Relaxed point defects in CH2ON (P21/c)

Each is one defect in a periodic cell, named by the atoms that it adds and removes. Nearby atoms may have rearranged, and its site needn't be the most stable one. Unless it was free, the lattice is the bulk crystal's, which may come from another functional.

C in place of one N atom (C25H48N23O24, charge -1), loosely relaxed in r2SCAN+rVV10:
120
Lattice="6.2644 0 -6.2495 0 10.1076 0 9.7439 0 6.8252" pbc="T T T"
C 6.871 1.731 -5.568
N 6.766 3.04 -5.612
O 7.519 5.687 -5.31
H 7.445 3.697 -5.215
C 7.825 0.93 -4.965
H 7.794 9.955 -4.983
N 8.891 1.445 -4.282
O 9.046 2.693 -4.162
O 4.378 0.638 -3.966
H 4.539 8.653 -4.045
O 9.731 0.64 -3.765
C 5.23 6.777 -3.71
N 5.277 8.082 -3.64
H 6.07 6.26 -3.259
H 6.046 8.537 -3.136
H 5.563 1.605 -2.922
H 5.629 3.886 -2.911
H 10.866 1.585 -2.744
H 10.888 3.877 -2.7
N 6.317 2.056 -2.391
C 6.419 3.363 -2.38
N 11.617 2.045 -2.207
C 11.691 3.355 -2.185
H 7.026 1.469 -1.955
O 7.182 9.526 -2.018
C 2.008 4.123 -1.936
H 1.957 5.2 -1.914
O 2.547 7.421 -1.909
H 12.341 1.47 -1.779
C 7.379 4.151 -1.768
H 7.362 5.229 -1.814
N 2.704 8.665 -1.747
C 12.657 4.142 -1.58
H 12.619 5.221 -1.593
O 7.833 7.468 -1.594
N 8.024 8.71 -1.516
N 3.096 3.6 -1.294
O 3.247 2.349 -1.173
N 8.425 3.631 -1.065
H 3.787 0.134 -1.002
C 3.748 9.165 -1.034
H 9.189 0.185 -0.904
O 8.571 2.38 -0.93
N 13.724 3.622 -0.904
C 9.124 9.217 -0.88
O 13.88 2.371 -0.781
O 3.964 4.398 -0.822
H 4.04 6.49 -0.809
H 9.444 6.545 -0.696
O 9.264 4.433 -0.54
O 14.571 4.424 -0.397
N 4.777 7.061 -0.404
C 4.702 8.366 -0.416
N 10.164 7.115 -0.258
C 10.095 8.424 -0.298
H 0.26 8.851 -0.082
H 0.24 6.552 -0.003
H 5.519 6.604 0.136
H 5.505 8.877 0.105
H 10.919 8.938 0.187
H 5.089 3.476 0.291
H 10.923 6.657 0.259
H 5.1 1.194 0.369
H 10.451 1.2 0.545
H 10.423 3.48 0.489
H 15.813 1.204 0.746
H 15.745 3.46 0.675
N 5.84 3.021 0.825
C 5.912 1.713 0.871
N 11.177 3.027 1.023
C 11.257 1.719 1.055
O 6.813 5.657 1.098
H 6.562 3.601 1.248
O 12.083 5.681 1.344
O 1.972 7.779 1.334
H 11.897 3.61 1.447
C 2.115 6.519 1.426
C 6.869 0.916 1.479
O 7.456 7.717 1.529
H 6.813 9.946 1.484
N 7.625 6.471 1.64
C 12.217 0.927 1.662
H 12.173 9.957 1.656
O 12.741 7.742 1.759
N 12.923 6.493 1.861
N 7.945 1.429 2.141
H 3.368 4.879 2.108
C 3.281 5.957 2.1
N 13.284 1.444 2.342
O 8.111 2.678 2.261
H 8.739 4.887 2.342
C 8.687 5.965 2.34
H 3.542 8.56 2.315
O 13.444 2.693 2.46
H 14.078 4.911 2.481
C 14.005 5.987 2.512
O 8.794 0.622 2.644
H 8.979 8.637 2.56
C 4.258 6.709 2.681
N 4.33 8.047 2.702
C 9.634 6.761 2.958
N 9.704 8.071 2.993
H 5.104 6.218 3.157
H 5.046 8.518 3.246
H 10.44 6.251 3.476
H 10.453 8.53 3.53
H 9.948 1.581 3.717
H 9.967 3.862 3.804
N 10.703 2.028 4.25
C 10.782 3.338 4.295
O 6.334 9.517 4.422
O 11.616 9.487 4.557
H 11.422 1.441 4.669
O 6.98 7.444 4.781
N 7.168 8.689 4.918
H 8.309 0.146 5.606
C 8.248 9.176 5.593
H 8.512 6.516 5.782
N 9.248 7.054 6.234
C 9.193 8.36 6.209

H in place of one C atom (C23H49N24O24, charge +1), loosely relaxed in r2SCAN+rVV10:
120
Lattice="6.2644 0 -6.2495 0 10.1076 0 9.7439 0 6.8252" pbc="T T T"
C 6.432 1.676 -5.764
N 6.586 2.932 -5.632
H 7.107 0.976 -5.287
O 7.635 5.552 -5.253
H 7.344 3.318 -5.066
H 4.553 8.739 -4.188
O 4.494 0.766 -4.107
O 8.844 2.337 -3.927
C 5.182 6.854 -3.769
N 5.273 8.163 -3.759
N 8.97 1.15 -3.616
H 5.994 6.333 -3.27
H 6.057 8.612 -3.284
H 8.166 0.552 -3.104
H 5.516 4.02 -2.875
H 5.404 1.717 -2.828
H 11.072 3.896 -2.757
N 6.141 2.179 -2.283
C 6.286 3.484 -2.328
O 7.376 9.658 -2.34
N 11.855 2.101 -2.203
C 11.863 3.413 -2.193
O 2.591 7.343 -1.888
H 6.821 1.63 -1.766
C 1.924 3.996 -1.816
C 7.305 4.234 -1.769
H 1.875 5.075 -1.819
H 7.326 5.312 -1.826
O 7.87 7.573 -1.815
N 2.774 8.584 -1.757
H 12.585 1.585 -1.718
N 8.127 8.792 -1.692
C 12.761 4.238 -1.534
H 12.693 5.315 -1.537
H 3.907 0.058 -1.069
N 2.988 3.481 -1.125
N 8.379 3.694 -1.108
C 3.854 9.088 -1.085
O 3.128 2.231 -0.977
H 9.198 0.245 -0.882
O 8.475 2.442 -0.945
H 4.123 6.409 -0.883
C 9.133 9.276 -0.934
N 13.804 3.73 -0.822
O 13.976 2.482 -0.705
O 9.285 4.471 -0.677
H 9.409 6.578 -0.747
O 3.833 4.289 -0.628
N 4.874 6.965 -0.481
C 4.814 8.276 -0.503
O 14.622 4.535 -0.268
N 10.114 7.146 -0.28
C 10.054 8.447 -0.288
H 0.262 9.003 -0.262
H 0.277 6.712 -0.09
H 5.639 8.778 -0.002
H 5.623 6.503 0.052
H 10.861 6.675 0.256
H 10.842 8.944 0.273
H 5.127 1.154 0.377
H 15.365 1.333 0.434
H 5.083 3.425 0.356
H 10.498 1.271 0.492
H 10.412 3.546 0.48
H 15.686 3.591 0.692
C 5.95 1.668 0.866
N 5.858 2.977 0.863
C 11.283 1.803 1.022
N 11.167 3.107 1.02
O 6.807 5.616 1.118
H 6.595 3.557 1.26
O 12.045 5.782 1.276
O 2.116 7.594 1.326
C 6.933 0.867 1.424
H 6.89 9.896 1.409
H 11.863 3.702 1.466
N 2.248 6.345 1.469
O 7.486 7.675 1.494
H 12.276 10.054 1.546
C 12.274 1.024 1.605
N 7.647 6.429 1.63
O 12.738 7.836 1.653
N 12.889 6.59 1.789
N 8.013 1.381 2.083
H 3.345 4.735 2.142
C 3.323 5.814 2.13
O 8.17 2.623 2.242
N 13.326 1.555 2.284
H 8.747 4.836 2.332
C 8.709 5.914 2.314
H 3.672 8.433 2.262
O 3.77 0.522 2.511
O 8.875 0.565 2.55
O 13.429 2.799 2.481
H 13.969 4.99 2.506
C 13.946 6.067 2.475
H 9.032 8.59 2.518
C 4.313 6.589 2.711
N 4.401 7.898 2.722
C 9.667 6.706 2.931
N 9.747 8.013 2.957
H 5.12 6.066 3.214
H 5.151 8.377 3.235
H 4.957 1.589 3.441
H 10.464 6.186 3.455
H 10.498 8.466 3.492
H 10 1.444 3.671
H 9.953 3.717 3.812
N 10.706 1.892 4.271
C 10.75 3.202 4.342
O 6.282 9.437 4.288
O 11.688 9.408 4.562
H 11.437 1.315 4.684
O 6.98 7.403 4.759
N 7.137 8.655 4.815
H 8.275 0.166 5.368
C 8.221 9.2 5.446
H 8.55 6.555 5.787
C 9.196 8.454 6.089
N 9.274 7.149 6.186

H in place of one C atom (C23H49N24O24, charge -1), loosely relaxed in r2SCAN+rVV10:
120
Lattice="6.2644 0 -6.2495 0 10.1076 0 9.7439 0 6.8252" pbc="T T T"
H 6.905 2.78 -5.491
N 6.269 3.551 -5.329
H 6.898 4.346 -5.252
H 6.876 1.199 -4.848
C 7.768 0.632 -4.694
H 7.794 9.667 -4.737
N 8.835 1.242 -4.224
O 8.928 2.508 -4.052
H 4.616 8.612 -4.104
O 4.356 0.569 -3.959
C 5.319 6.723 -3.809
N 5.358 8.032 -3.717
H 6.156 6.2 -3.354
H 6.096 8.48 -3.16
H 5.538 1.493 -2.861
H 5.602 3.753 -2.916
H 10.8 1.495 -2.819
H 10.601 3.775 -2.706
N 6.27 1.947 -2.302
N 11.503 2.02 -2.254
C 6.369 3.253 -2.338
C 11.47 3.33 -2.233
O 2.643 7.397 -1.997
O 7.194 9.378 -1.977
H 6.998 1.382 -1.875
C 2 4.095 -1.9
H 1.961 5.172 -1.925
H 12.293 1.526 -1.846
H 7.31 5.129 -1.794
N 2.773 8.645 -1.842
O 12.566 9.588 -1.773
C 7.331 4.053 -1.731
C 12.415 4.194 -1.691
H 12.304 5.265 -1.685
O 7.952 7.331 -1.715
N 8.078 8.577 -1.539
N 3.073 3.578 -1.237
H 3.817 0.144 -1.068
O 3.206 2.337 -1.057
C 3.81 9.176 -1.134
N 8.368 3.549 -1.011
H 4.18 6.499 -0.982
H 9.181 0.069 -0.854
C 9.153 9.098 -0.876
O 8.52 2.307 -0.833
O 3.953 4.387 -0.797
H 9.493 6.413 -0.684
O 9.214 4.37 -0.511
N 4.88 7.081 -0.525
C 4.775 8.389 -0.52
H 0.382 6.73 -0.252
N 10.213 6.998 -0.266
C 10.128 8.309 -0.287
H 0.319 9.019 -0.176
H 5.624 6.629 0.022
H 5.547 8.912 0.036
H 10.931 8.831 0.223
H 5.068 3.466 0.321
H 10.964 6.552 0.277
H 10.499 1.145 0.436
H 5.035 1.188 0.454
H 10.405 3.421 0.509
H 15.483 3.689 0.631
O 1.671 5.85 0.613
C 5.869 1.706 0.913
N 5.82 3.013 0.856
C 11.264 1.655 1.013
N 11.155 2.964 1.043
O 6.766 5.687 1.111
H 6.561 3.581 1.26
O 12.137 5.63 1.326
N 2.441 6.597 1.291
O 2.287 7.848 1.263
C 6.845 0.92 1.513
H 11.856 3.53 1.515
O 7.462 7.737 1.478
H 12.243 9.897 1.516
H 6.78 9.951 1.535
C 12.228 0.863 1.612
N 7.607 6.49 1.628
O 12.8 7.688 1.709
N 12.993 6.443 1.805
H 3.466 4.948 1.981
C 3.435 6.027 2.029
N 7.933 1.433 2.149
O 8.112 2.679 2.254
C 8.657 5.977 2.334
O 3.613 0.506 2.363
N 13.233 1.372 2.391
H 8.682 4.9 2.377
H 14.212 4.852 2.352
C 14.103 5.927 2.409
H 3.817 8.767 2.395
H 9.003 8.66 2.505
O 8.788 0.625 2.644
O 13.292 2.599 2.652
C 4.367 6.791 2.715
N 4.478 8.093 2.806
C 9.627 6.768 2.931
N 9.719 8.077 2.934
H 5.137 6.234 3.237
H 5.224 8.49 3.387
H 10.423 6.247 3.455
H 10.483 8.527 3.457
H 9.931 1.544 3.794
H 9.952 3.821 3.849
N 10.681 1.993 4.333
C 10.762 3.303 4.352
O 11.666 9.448 4.481
H 11.4 1.42 4.766
O 7.036 7.543 4.774
N 7.175 8.789 4.938
N 7.33 3.766 5.102
O 7.578 2.537 5.271
O 8.191 4.642 5.43
C 8.25 9.301 5.604
H 8.275 0.272 5.676
H 8.593 6.639 5.678
N 9.329 7.193 6.115
C 9.249 8.503 6.146

H in place of one O atom (C24H49N24O23, charge +1), loosely relaxed in r2SCAN+rVV10:
120
Lattice="6.2644 0 -6.2495 0 10.1076 0 9.7439 0 6.8252" pbc="T T T"
C 6.847 1.737 -5.538
N 6.776 3.051 -5.518
H 7.495 3.532 -4.981
H 7.771 9.972 -4.951
C 7.801 0.943 -4.923
N 8.855 1.462 -4.22
O 9.001 2.712 -4.076
H 4.589 8.63 -4.145
O 4.37 0.608 -4.003
C 5.275 6.748 -3.796
N 5.335 8.059 -3.753
O 9.7 0.66 -3.714
H 6.108 6.238 -3.316
H 6.085 8.513 -3.214
H 5.481 1.504 -2.881
H 5.428 3.781 -2.751
H 10.926 1.662 -2.64
H 10.955 3.934 -2.542
N 6.224 1.964 -2.336
C 6.268 3.275 -2.28
N 11.704 2.102 -2.138
C 11.785 3.409 -2.08
O 7.241 9.39 -2.141
O 2.616 7.386 -1.973
H 6.978 1.405 -1.942
O 7.933 7.332 -1.763
N 2.747 8.637 -1.838
O 12.45 9.488 -1.801
H 12.423 1.511 -1.728
C 7.236 4.078 -1.699
H 7.173 5.156 -1.687
N 8.067 8.581 -1.608
C 12.759 4.199 -1.491
H 12.709 5.276 -1.485
N 2.87 3.602 -1.213
C 3.806 9.174 -1.157
H 3.82 0.145 -1.132
O 3.133 2.376 -1.131
N 8.344 3.57 -1.076
H 4.198 6.536 -1.061
O 8.529 2.328 -0.965
C 9.098 9.097 -0.874
H 9.12 0.068 -0.838
N 13.841 3.689 -0.834
O 14.008 2.444 -0.714
O 9.2 4.388 -0.606
H 9.414 6.413 -0.649
N 4.904 7.09 -0.582
C 4.79 8.399 -0.567
O 3.561 4.447 -0.518
O 14.689 4.502 -0.333
H 0.454 6.937 -0.191
N 10.129 6.997 -0.216
C 10.04 8.306 -0.232
H 5.638 6.63 -0.027
H 5.574 8.925 -0.029
H 10.869 6.549 0.342
H 10.821 8.825 0.315
H 4.983 1.189 0.42
H 4.94 3.46 0.369
H 10.459 1.173 0.477
H 10.398 3.45 0.472
H 2.578 5.562 0.554
H 15.803 1.241 0.73
H 15.791 3.541 0.769
C 5.81 1.711 0.891
N 5.726 3.021 0.858
C 11.25 1.694 1.009
N 11.152 3.001 1.006
H 6.464 3.606 1.247
O 6.627 5.695 1.207
O 2.191 7.428 1.158
N 2.747 6.295 1.286
H 11.865 3.581 1.445
O 12.068 5.652 1.383
C 6.796 0.923 1.459
O 7.341 7.751 1.547
H 6.757 9.953 1.451
C 12.217 0.906 1.614
H 12.194 9.936 1.578
N 7.492 6.503 1.688
O 12.769 7.71 1.716
N 12.935 6.465 1.836
N 7.888 1.444 2.095
H 3.994 4.925 2.086
C 3.688 5.961 2.143
O 8.056 2.688 2.208
N 13.269 1.419 2.318
H 8.595 4.909 2.375
C 8.566 5.987 2.351
H 3.57 8.656 2.385
O 13.411 2.666 2.472
H 14.088 4.872 2.463
C 14.043 5.951 2.457
H 8.916 8.667 2.518
O 8.741 0.629 2.579
C 9.55 6.778 2.924
C 4.422 6.885 2.927
N 9.639 8.085 2.937
N 4.298 8.171 2.912
H 10.367 6.258 3.416
H 10.417 8.533 3.439
H 5.227 6.499 3.545
H 4.982 8.731 3.464
H 9.937 1.486 3.602
H 9.92 3.756 3.609
N 10.671 1.96 4.152
C 10.71 3.264 4.169
O 11.627 9.429 4.497
H 11.393 1.405 4.608
C 11.613 4.087 4.838
H 11.543 5.164 4.814
O 6.983 7.465 4.831
N 7.082 8.717 4.928
H 8.147 0.265 5.549
C 8.154 9.294 5.55
H 8.667 6.599 5.822
C 9.189 8.568 6.106
N 9.357 7.264 6.168
H 9.995 9.151 6.54

H in place of one O atom (C24H49N24O23, charge -1), loosely relaxed in r2SCAN+rVV10:
120
Lattice="6.2644 0 -6.2495 0 10.1076 0 9.7439 0 6.8252" pbc="T T T"
H 6.125 1.232 -6.058
C 6.941 1.754 -5.565
N 6.864 3.063 -5.62
H 7.572 3.655 -5.187
O 7.635 5.713 -5.091
C 7.902 0.966 -4.961
H 7.852 9.995 -4.944
O 8.325 7.787 -4.729
N 8.467 6.535 -4.552
N 8.986 1.489 -4.316
O 9.143 2.739 -4.199
H 4.372 4.984 -4.219
C 4.313 6.062 -4.233
O 4.373 0.655 -4.101
H 4.591 8.731 -3.981
C 9.474 6.042 -3.789
H 9.477 4.966 -3.708
C 5.211 6.858 -3.535
N 5.274 8.167 -3.477
C 10.481 6.82 -3.23
H 5.547 1.519 -2.981
H 5.625 3.761 -2.97
H 5.962 6.323 -2.961
H 11.028 1.609 -2.807
H 11.101 3.89 -2.813
H 5.961 8.642 -2.829
H 11.265 6.296 -2.696
N 6.313 1.942 -2.442
C 6.415 3.251 -2.424
N 11.772 2.063 -2.261
C 11.873 3.37 -2.252
H 6.95 1.291 -1.967
O 2.482 7.362 -1.963
H 7.288 5.144 -1.879
H 12.477 1.485 -1.806
C 7.352 4.069 -1.821
N 2.612 8.609 -1.8
O 6.872 9.448 -1.692
C 12.821 4.163 -1.629
N 3.061 3.563 -1.394
O 3.214 2.311 -1.275
N 7.875 8.643 -1.233
H 9.165 0.161 -1.129
N 8.434 3.612 -1.131
O 8.636 2.374 -0.983
C 3.585 9.118 -0.993
H 3.6 0.088 -0.942
N 13.857 3.648 -0.905
O 3.917 4.362 -0.893
C 9.071 9.214 -0.9
H 3.961 6.451 -0.833
O 13.988 2.4 -0.746
O 9.246 4.469 -0.64
H 7.545 7.931 -0.562
H 9.419 6.547 -0.53
C 10.127 8.504 -0.398
N 4.618 7.027 -0.312
C 4.5 8.334 -0.305
N 10.171 7.161 -0.247
H 11.045 9.025 -0.158
H 0.313 8.941 -0.07
H 0.293 6.661 0.04
H 5.241 1.046 0.116
H 5.065 3.333 0.17
H 10.952 6.723 0.241
H 5.317 6.562 0.286
H 5.222 8.858 0.311
H 10.433 1.259 0.444
H 10.439 3.547 0.4
C 5.98 1.595 0.691
N 5.823 2.898 0.706
H 15.848 3.51 0.676
N 11.191 3.082 0.927
C 11.247 1.77 0.95
H 6.489 3.505 1.181
H 6.985 9.87 1.235
C 6.956 0.837 1.315
O 6.503 5.542 1.257
O 12.215 5.732 1.304
O 7.286 7.613 1.346
H 11.921 3.648 1.357
H 12.143 9.998 1.538
C 12.205 0.968 1.551
N 7.418 6.37 1.627
O 12.845 7.798 1.722
N 13.017 6.553 1.857
N 7.974 1.378 2.038
N 13.278 1.475 2.225
O 8.084 2.634 2.201
H 8.558 4.832 2.348
C 8.524 5.907 2.26
H 8.92 8.613 2.339
O 3.583 0.684 2.417
O 13.451 2.722 2.361
O 8.843 0.591 2.546
H 3.644 8.704 2.532
C 9.527 6.714 2.772
N 9.618 8.026 2.786
N 4.37 8.122 2.943
H 10.356 6.202 3.252
H 10.396 8.477 3.277
H 5.161 8.572 3.416
H 9.94 1.526 3.591
H 9.961 3.811 3.655
N 10.686 1.985 4.136
C 10.766 3.293 4.168
O 6.492 9.535 4.285
O 11.568 9.419 4.435
H 11.412 1.41 4.558
H 6.542 5.24 4.573
C 11.73 4.084 4.768
H 11.692 5.163 4.754
O 7.091 7.477 4.772
N 7.289 8.723 4.856
H 8.417 0.196 5.537
C 8.346 9.228 5.557
H 8.607 6.554 5.831
O 8.434 4.456 5.859
C 9.264 8.429 6.218
N 9.318 7.12 6.287

H in place of one N atom (C24H49N23O24, charge +2), loosely relaxed in r2SCAN+rVV10:
120
Lattice="6.2644 0 -6.2495 0 10.1076 0 9.7439 0 6.8252" pbc="T T T"
N 6.883 3.22 -5.706
C 6.907 1.915 -5.624
H 7.571 3.809 -5.238
O 7.664 5.82 -5.145
H 7.69 0.017 -4.912
C 7.763 1.096 -4.894
O 8.344 7.874 -4.748
O 4.438 0.581 -4.16
N 8.833 1.574 -4.185
O 9.088 2.811 -4.132
H 4.587 8.488 -4.147
H 5.23 1.119 -3.969
O 9.573 0.737 -3.569
C 5.112 6.617 -3.615
N 5.257 7.923 -3.634
H 6.025 8.346 -3.128
H 5.445 3.309 -3.034
H 5.842 6.068 -3.03
H 10.879 1.64 -2.67
H 10.926 3.922 -2.66
H 7.509 4.679 -2.547
C 6.206 2.958 -2.348
N 11.627 2.092 -2.129
C 11.722 3.402 -2.133
C 7.29 3.704 -2.131
C 2.08 4.166 -1.995
H 2.038 5.245 -1.993
O 2.536 7.472 -1.882
H 6.037 2.021 -1.83
N 2.728 8.716 -1.793
O 12.521 9.569 -1.756
O 7.362 9.843 -1.83
H 12.36 1.513 -1.72
H 7.766 0.608 -1.56
H 12.682 5.274 -1.597
O 7.773 7.69 -1.601
C 12.697 4.196 -1.547
N 8.201 8.832 -1.401
O 3.336 2.386 -1.258
N 3.159 3.638 -1.341
N 8.298 3.285 -1.202
H 3.828 0.197 -1.07
C 3.78 9.226 -1.084
O 8.405 2.086 -0.862
N 13.78 3.677 -0.887
H 9.607 0.107 -0.832
O 3.997 4.437 -0.819
H 4.063 6.55 -0.848
C 9.353 9.166 -0.82
O 13.921 2.43 -0.739
O 9.057 4.158 -0.749
H 9.277 6.479 -0.694
N 4.783 7.121 -0.411
C 4.721 8.43 -0.446
N 10.085 6.924 -0.264
C 10.23 8.216 -0.267
H 0.274 8.969 -0.168
H 0.248 6.695 -0.056
H 5.54 6.661 0.112
H 5.524 8.942 0.078
H 10.804 6.37 0.241
H 11.13 8.584 0.215
H 5.083 3.525 0.355
H 5.013 1.243 0.526
H 15.897 3.668 0.544
H 15.877 1.41 0.624
H 10.306 3.448 0.559
H 10.265 1.203 0.751
N 5.83 3.067 0.895
C 5.855 1.758 0.983
N 11.122 3.022 1.01
C 11.143 1.728 1.108
O 6.776 5.733 1.093
H 6.57 3.638 1.298
H 11.865 3.654 1.322
O 12.029 5.635 1.287
O 7.469 7.787 1.468
C 6.821 0.959 1.579
N 7.606 6.54 1.623
N 2.262 6.628 1.579
H 6.739 9.99 1.627
C 12.167 0.936 1.655
O 12.772 7.676 1.694
H 12.095 9.968 1.743
N 12.875 6.426 1.832
N 13.266 1.482 2.148
H 3.445 5.026 2.128
N 7.94 1.469 2.18
O 8.148 2.714 2.239
O 13.564 2.678 2.189
C 3.375 6.102 2.179
C 8.645 6.019 2.343
H 8.647 4.942 2.411
H 3.667 8.758 2.398
H 8.972 8.69 2.538
H 13.859 4.8 2.626
C 13.879 5.874 2.572
O 8.789 0.656 2.669
C 4.364 6.89 2.748
N 4.419 8.2 2.798
C 9.608 6.81 2.959
N 9.701 8.117 2.959
H 5.204 6.372 3.203
H 5.179 8.659 3.318
H 10.394 6.292 3.501
H 10.45 8.572 3.5
H 9.957 1.62 3.755
H 10.016 3.905 3.775
N 10.744 2.069 4.238
C 10.836 3.379 4.257
O 11.679 9.533 4.456
H 11.467 1.482 4.652
O 6.958 7.506 4.796
N 7.129 8.748 4.938
H 8.288 0.223 5.563
C 8.227 9.252 5.573
O 8.381 4.486 5.821
H 8.52 6.574 5.798
N 9.246 7.146 6.225
C 9.194 8.454 6.169

H in place of one N atom (C24H49N23O24, charge -2), loosely relaxed in r2SCAN+rVV10:
120
Lattice="6.2644 0 -6.2495 0 10.1076 0 9.7439 0 6.8252" pbc="T T T"
H 6.511 5.801 -5.79
N 6.594 2.758 -5.741
C 6.797 1.471 -5.624
H 7.152 3.526 -5.333
O 6.979 5.276 -5.084
C 7.81 0.784 -4.975
H 7.834 9.812 -4.928
H 7.613 5.969 -4.721
N 8.857 1.4 -4.363
O 8.96 2.656 -4.317
O 8.598 7.047 -4.203
H 4.459 8.746 -4.054
O 4.334 0.722 -4.031
C 9.618 6.314 -3.896
C 5.013 6.864 -3.549
N 5.121 8.169 -3.54
H 5.782 3.98 -3.196
H 5.526 1.713 -3.016
H 5.751 6.338 -2.955
H 10.846 1.588 -2.866
H 5.834 8.621 -2.949
H 10.874 3.892 -2.817
C 6.475 3.444 -2.556
N 6.29 2.148 -2.486
N 11.585 2.047 -2.313
C 11.665 3.359 -2.296
H 7.508 5.282 -2.078
H 6.927 1.538 -1.973
H 12.319 1.48 -1.884
C 7.453 4.212 -1.944
O 6.965 9.617 -1.893
C 2.017 4.089 -1.824
O 2.547 7.401 -1.765
C 12.642 4.124 -1.683
H 1.915 5.16 -1.729
H 12.628 5.203 -1.681
N 2.714 8.65 -1.595
O 7.612 7.541 -1.492
N 7.852 8.783 -1.463
O 3.319 2.316 -1.171
N 3.125 3.566 -1.22
N 8.438 3.686 -1.164
H 9.139 0.234 -1.111
O 8.531 2.435 -0.975
N 13.693 3.574 -1.003
C 9.04 9.271 -1.019
O 13.805 2.315 -0.879
H 3.744 0.112 -0.772
C 3.706 9.143 -0.813
O 3.973 4.37 -0.712
H 9.324 6.61 -0.734
O 9.28 4.481 -0.633
H 4.027 6.464 -0.599
C 10.085 8.485 -0.555
N 10.109 7.176 -0.429
H 10.993 9 -0.258
N 4.764 7.037 -0.201
C 4.67 8.349 -0.202
H 0.355 8.671 -0.094
H 10.918 6.724 0.006
H 5.234 1.176 0.3
H 5.183 3.461 0.269
H 5.559 6.588 0.264
H 5.475 8.865 0.306
H 10.435 1.269 0.435
H 10.403 3.554 0.392
H 15.544 3.092 0.529
H 15.793 0.848 0.725
C 6.031 1.699 0.818
N 5.949 3.011 0.789
N 11.154 3.098 0.931
C 11.234 1.789 0.956
O 6.95 5.648 1.101
H 6.664 3.592 1.223
O 12.066 5.791 1.201
C 6.999 0.909 1.416
H 11.874 3.676 1.36
H 6.969 9.939 1.382
H 12.154 10.026 1.545
C 12.191 0.996 1.569
O 7.577 7.705 1.551
N 7.762 6.459 1.655
O 12.709 7.849 1.659
N 12.856 6.6 1.8
N 8.059 1.423 2.1
N 13.242 1.52 2.263
O 8.195 2.671 2.272
H 3.289 5.219 2.254
O 3.491 0.653 2.406
O 13.389 2.77 2.394
H 8.868 4.87 2.363
C 8.815 5.947 2.356
O 8.934 0.622 2.566
H 13.875 5.01 2.607
C 13.831 6.087 2.596
H 9.103 8.618 2.562
H 3.833 8.782 2.613
C 4.534 6.89 2.794
N 4.655 8.23 2.825
C 9.747 6.75 2.996
N 9.816 8.058 3.022
H 5.397 6.3 3.064
H 5.426 8.685 3.318
H 10.534 6.242 3.546
H 10.545 8.523 3.584
H 10.047 1.56 3.665
H 9.989 3.834 3.897
N 10.79 2 4.223
O 6.549 9.666 4.349
C 10.821 3.306 4.352
H 11.509 1.403 4.632
O 11.675 9.483 4.629
O 6.949 7.532 4.751
N 7.294 8.754 4.883
H 8.56 0.083 5.544
C 8.387 9.127 5.57
H 8.397 6.565 5.729
O 8.294 4.341 5.758
N 9.209 6.913 6.242
C 9.261 8.203 6.206

H in place of one N atom (C24H49N23O24, charge +1, atomic moments summing to 0.7 μB), loosely relaxed in r2SCAN+rVV10:
120
Lattice="6.2644 0 -6.2495 0 10.1076 0 9.7439 0 6.8252" pbc="T T T"
N 6.828 3.084 -5.667
C 6.908 1.775 -5.638
H 7.53 3.664 -5.214
O 7.627 5.741 -5.194
C 7.843 0.972 -5.002
H 7.798 10.001 -5.017
N 8.918 1.483 -4.329
H 4.673 8.542 -4.096
O 4.367 0.676 -4.021
O 9.729 0.667 -3.781
H 5.031 1.277 -3.608
C 5.129 6.644 -3.596
N 5.325 7.944 -3.603
H 6.11 8.321 -3.075
H 5.468 3.211 -2.981
H 5.849 6.069 -3.022
H 10.913 1.597 -2.752
H 10.947 3.879 -2.713
H 7.445 4.615 -2.486
C 6.247 2.83 -2.334
N 11.634 2.049 -2.174
C 11.726 3.358 -2.165
C 7.317 3.621 -2.072
C 2.038 4.223 -1.925
H 1.98 5.301 -1.889
O 2.553 7.519 -1.863
O 7.476 10.046 -1.866
H 6.099 1.875 -1.842
N 2.743 8.763 -1.765
O 12.552 9.525 -1.836
H 12.353 1.471 -1.743
O 7.719 7.871 -1.73
H 12.658 5.224 -1.569
C 12.674 4.145 -1.528
N 8.17 9.02 -1.505
H 8.032 1.288 -1.336
N 8.352 3.286 -1.255
N 3.122 3.695 -1.273
O 3.315 2.443 -1.235
H 3.864 0.24 -1.07
C 3.814 9.269 -1.083
H 9.709 0.122 -0.877
C 9.367 9.209 -0.893
O 8.486 2.018 -0.753
N 13.727 3.627 -0.829
O 9.211 4.128 -0.84
H 9.125 6.494 -0.81
H 4.081 6.594 -0.815
O 13.864 2.376 -0.68
O 3.936 4.489 -0.711
C 4.763 8.471 -0.461
N 9.944 6.901 -0.368
N 4.816 7.164 -0.404
C 10.148 8.193 -0.358
O 14.576 4.431 -0.33
H 0.256 8.915 -0.166
H 0.217 6.641 -0.046
H 5.584 8.985 0.034
H 10.618 6.317 0.134
H 5.573 6.706 0.121
H 11.067 8.493 0.14
H 5.131 3.55 0.343
H 10.298 3.428 0.393
H 5.075 1.272 0.509
H 10.331 1.179 0.609
H 15.86 1.259 0.648
H 15.812 3.537 0.63
N 11.078 3.023 0.944
N 5.876 3.096 0.886
C 11.154 1.732 1.046
C 5.908 1.789 0.977
O 6.769 5.77 1.13
H 6.622 3.668 1.277
H 11.783 3.661 1.325
O 12.005 5.709 1.337
O 2.095 7.794 1.365
N 2.238 6.549 1.515
O 7.455 7.825 1.526
C 6.862 0.993 1.593
H 6.792 10.023 1.618
C 12.156 0.955 1.672
N 7.6 6.577 1.662
O 12.79 7.735 1.727
H 12.119 9.984 1.739
N 12.869 6.483 1.867
O 2.858 2.727 1.999
N 7.969 1.5 2.21
N 13.193 1.548 2.244
H 3.351 4.951 2.187
C 3.317 6.029 2.173
O 8.148 2.747 2.303
O 13.425 2.76 2.316
H 3.677 8.696 2.33
H 8.657 4.971 2.41
C 8.645 6.049 2.368
H 9 8.72 2.542
C 13.877 5.919 2.601
O 8.832 0.689 2.687
H 13.843 4.846 2.659
C 4.308 6.813 2.743
N 4.402 8.12 2.754
C 9.616 6.835 2.97
N 9.72 8.143 2.972
H 5.116 6.288 3.244
H 5.159 8.573 3.28
H 10.407 6.314 3.502
H 10.471 8.594 3.509
H 9.967 1.677 3.736
H 9.995 3.967 3.812
N 10.741 2.13 4.239
C 10.815 3.441 4.294
O 11.677 9.582 4.51
H 11.46 1.55 4.667
O 6.945 7.461 4.794
N 7.129 8.705 4.909
H 8.291 0.176 5.538
C 8.219 9.207 5.564
H 8.482 6.53 5.817
N 9.217 7.097 6.234
C 9.172 8.405 6.171
